Relaxed structures: Pm-3m FeRh(100) on Fd-3m MgRh2O4(100)

4 cells of FeRh(100) on 1 of MgRh2O4(100), with [001] along [011]; the film is strained by +1.0% and +1.0% in the plane and −1.1% along its normal. The learned potential PET-MAD placed the film on the substrate, for up to three pairs of terminations. DFT then relaxed up to 6 Å on each side of the interface, with the rest of the substrate held and the rest of the film rigid, and the same atoms of each slab alone.

The interface (16 Fe, 11 Mg, 44 O and 38 Rh atoms), relaxed in r2SCAN+rVV10:
109
Lattice="6.029 0 0 0 6.029 0 0 0 50.4" pbc="T T F"
O 1.213 0.339 7.621
Rh 2.656 1.122 8.333
O 4.456 1.802 8.288
Mg 5.793 0.157 8.905
Rh 4.557 2.853 10.035
O 3.095 4.239 10.025
O 0.013 4.351 10.033
Rh 1.586 2.942 10.083
O 0.091 1.558 10.239
O 3.018 1.564 10.228
Mg 2.998 5.821 11.153
O 1.377 3.05 12.121
O 4.663 3.058 12.105
Rh 0.015 1.52 12.222
Rh 0.003 4.541 12.154
O 1.392 0.005 12.296
O 4.65 0.009 12.277
Mg 3.034 3.009 13.246
O 0 1.392 14.247
O 0 4.637 14.247
Rh 1.507 0 14.328
Rh 4.522 0 14.328
O 3.015 1.392 14.41
O 3.015 4.637 14.41
Mg 0 3.015 15.394
O 1.623 0 16.378
O 4.407 0 16.378
Rh 3.015 1.507 16.46
O 1.623 3.015 16.541
O 4.407 3.015 16.541
Rh 3.015 4.522 16.46
Mg 0 0 17.526
O 3.015 1.623 18.51
O 3.015 4.407 18.51
Rh 1.507 3.015 18.591
Rh 4.522 3.015 18.591
O 0 1.623 18.673
O 0 4.407 18.673
Mg 3.015 0 19.657
O 1.392 3.015 20.642
O 4.637 3.015 20.642
Rh 0 1.507 20.723
Rh 0 4.522 20.723
O 1.392 0 20.805
O 4.637 0 20.805
Mg 3.015 3.015 21.789
O 0 1.392 22.773
O 0 4.637 22.773
Rh 1.507 0 22.855
Rh 4.522 0 22.855
O 3.015 1.392 22.936
O 3.015 4.637 22.936
Mg 0 3.015 23.92
O 1.623 0 24.905
O 4.407 0 24.905
Rh 3.015 1.507 24.986
Rh 3.015 4.522 24.986
O 1.623 3.015 25.068
O 4.407 3.015 25.068
Mg 6.018 0 26.074
O 3.033 1.63 27.041
O 3.033 4.399 27.041
Rh 1.532 3.015 27.125
Rh 4.558 3.015 27.101
O 0.037 1.652 27.182
O 0.037 4.377 27.182
Mg 3.055 0 28.221
O 4.787 0 29.05
O 4.754 3.015 29.098
O 1.443 3.015 29.18
Rh 0.058 1.48 29.267
Rh 0.057 4.549 29.267
O 1.412 0 29.394
Mg 3.136 3.014 30.106
Rh 0.624 0 31.338
O 3.419 1.573 31.355
O 3.418 4.456 31.354
Fe 4.951 1.46 32.419
Fe 4.951 4.569 32.418
Fe 2.093 1.504 32.62
Fe 2.094 4.524 32.62
Rh 0.479 3.014 34.016
Rh 0.483 6.028 34.09
Rh 3.557 3.014 34.214
Rh 3.556 6.028 34.17
Fe 1.994 1.51 35.548
Fe 1.994 4.518 35.549
Fe 5.065 1.512 35.563
Fe 5.066 4.516 35.563
Rh 0.517 3.014 37.055
Rh 3.527 3.014 37.068
Rh 0.518 6.028 37.065
Rh 3.529 6.028 37.057
Fe 2.022 1.507 38.539
Fe 5.036 1.507 38.539
Fe 2.022 4.521 38.539
Fe 5.036 4.521 38.539
Rh 0.514 3.014 40.015
Rh 3.529 3.014 40.015
Rh 0.514 6.028 40.015
Rh 3.529 6.028 40.015
Fe 2.022 1.507 41.49
Fe 5.036 1.507 41.49
Fe 2.022 4.521 41.49
Fe 5.036 4.521 41.49
Rh 0.514 3.014 42.966
Rh 3.529 3.014 42.966
Rh 0.514 6.028 42.966
Rh 3.529 6.028 42.966

The strained slab of Pm-3m FeRh(100) alone (16 Fe and 16 Rh atoms), relaxed in r2SCAN+rVV10:
32
Lattice="6.029 0 0 0 6.029 0 0 0 24" pbc="T T F"
Fe 2.196 1.532 6.902
Fe 4.818 1.534 6.902
Fe 1.803 4.486 6.902
Fe 5.21 4.483 6.902
Rh 0.492 0.071 8.277
Rh 0.493 2.945 8.314
Rh 3.507 3.072 8.314
Rh 3.507 5.947 8.277
Fe 2.041 1.492 9.776
Fe 4.973 1.493 9.776
Fe 1.958 4.525 9.776
Fe 5.055 4.525 9.776
Rh 0.492 0.012 11.255
Rh 0.492 2.994 11.257
Rh 3.507 3.024 11.257
Rh 3.507 6.006 11.255
Fe 2 1.502 12.738
Fe 5.014 1.502 12.738
Fe 2 4.516 12.738
Fe 5.014 4.516 12.738
Rh 0.492 3.009 14.213
Rh 3.507 3.009 14.213
Rh 0.492 6.023 14.213
Rh 3.507 6.023 14.213
Fe 2 1.502 15.689
Fe 5.014 1.502 15.689
Fe 2 4.516 15.689
Fe 5.014 4.516 15.689
Rh 0.492 3.009 17.165
Rh 3.507 3.009 17.165
Rh 0.492 6.023 17.165
Rh 3.507 6.023 17.165

The interface (16 Fe, 11 Mg, 44 O and 38 Rh atoms), relaxed in r2SCAN+rVV10:
109
Lattice="6.029 0 0 0 6.029 0 0 0 50.4" pbc="T T F"
O 4.646 0.403 7.67
Rh 3.31 1.569 8.086
O 1.822 2.651 8.181
Mg 5.857 5.991 9.064
O 3.011 1.567 10.078
Rh 4.463 2.939 10.091
Rh 1.51 2.958 10.053
O 2.999 4.285 10.149
O 5.999 4.333 10.106
O 6.012 1.563 10.17
Mg 2.999 5.911 11.173
O 4.668 3.011 12.142
Rh 6.028 1.499 12.206
O 1.368 3.013 12.154
Rh 6.025 4.514 12.192
O 1.373 6.025 12.289
O 4.634 6.024 12.286
Mg 3.006 3.018 13.256
O 0 1.392 14.249
O 0 4.637 14.249
Rh 1.507 0 14.331
Rh 4.522 0 14.331
O 3.015 1.392 14.412
O 3.015 4.637 14.412
Mg 0 3.015 15.396
O 1.623 0 16.381
O 4.407 0 16.381
Rh 3.015 1.507 16.462
O 1.623 3.015 16.544
O 4.407 3.015 16.544
Rh 3.015 4.522 16.462
Mg 0 0 17.528
O 3.015 1.623 18.512
O 3.015 4.407 18.512
Rh 1.507 3.015 18.594
Rh 4.522 3.015 18.594
O 0 1.623 18.675
O 0 4.407 18.675
Mg 3.015 0 19.66
O 1.392 3.015 20.644
O 4.637 3.015 20.644
Rh 0 1.507 20.725
Rh 0 4.522 20.725
O 1.392 0 20.807
O 4.637 0 20.807
Mg 3.015 3.015 21.791
O 0 1.392 22.775
O 0 4.637 22.775
Rh 1.507 0 22.857
Rh 4.522 0 22.857
O 3.015 1.392 22.938
O 3.015 4.637 22.938
Mg 0 3.015 23.923
O 1.623 0 24.907
O 4.407 0 24.907
Rh 3.015 1.507 24.988
Rh 3.015 4.522 24.988
O 1.623 3.015 25.07
O 4.407 3.015 25.07
Mg 0 5.973 26.068
O 3.024 1.641 26.998
O 6.028 1.596 27.134
Rh 1.496 2.975 27.119
Rh 4.551 2.981 27.116
O 3.016 4.402 27.148
O 0.018 4.377 27.26
Mg 3.069 0.149 28.194
O 1.409 2.852 29.134
O 4.687 2.865 29.129
Rh 0.004 1.304 29.315
Rh 0.014 4.353 29.337
O 1.511 5.843 29.443
O 4.622 5.803 29.35
Mg 3.046 3.865 29.609
O 6.005 4.028 31.298
Rh 1.529 0.795 31.359
O 3.121 3.862 31.492
Fe 0.019 2.487 32.391
Fe 2.96 2.401 32.597
Fe 3.06 5.325 32.615
Fe 0.021 5.357 32.585
Rh 1.5 0.889 34.131
Rh 4.541 0.895 34.057
Rh 1.486 3.875 34.192
Rh 4.562 3.877 34.243
Fe 0.006 2.353 35.6
Fe 3.028 2.363 35.584
Fe 0.005 5.426 35.597
Fe 3.021 5.419 35.566
Rh 1.52 0.874 37.097
Rh 4.525 0.874 37.086
Rh 1.52 3.892 37.088
Rh 4.526 3.893 37.102
Fe 0.009 2.384 38.57
Fe 3.024 2.384 38.57
Fe 0.009 5.399 38.57
Fe 3.024 5.399 38.57
Rh 1.516 0.877 40.046
Rh 4.531 0.877 40.046
Rh 1.516 3.891 40.046
Rh 4.531 3.891 40.046
Fe 0.009 2.384 41.521
Fe 3.024 2.384 41.521
Fe 0.009 5.399 41.521
Fe 3.024 5.399 41.521
Rh 1.516 0.877 42.997
Rh 4.531 0.877 42.997
Rh 1.516 3.891 42.997
Rh 4.531 3.891 42.997
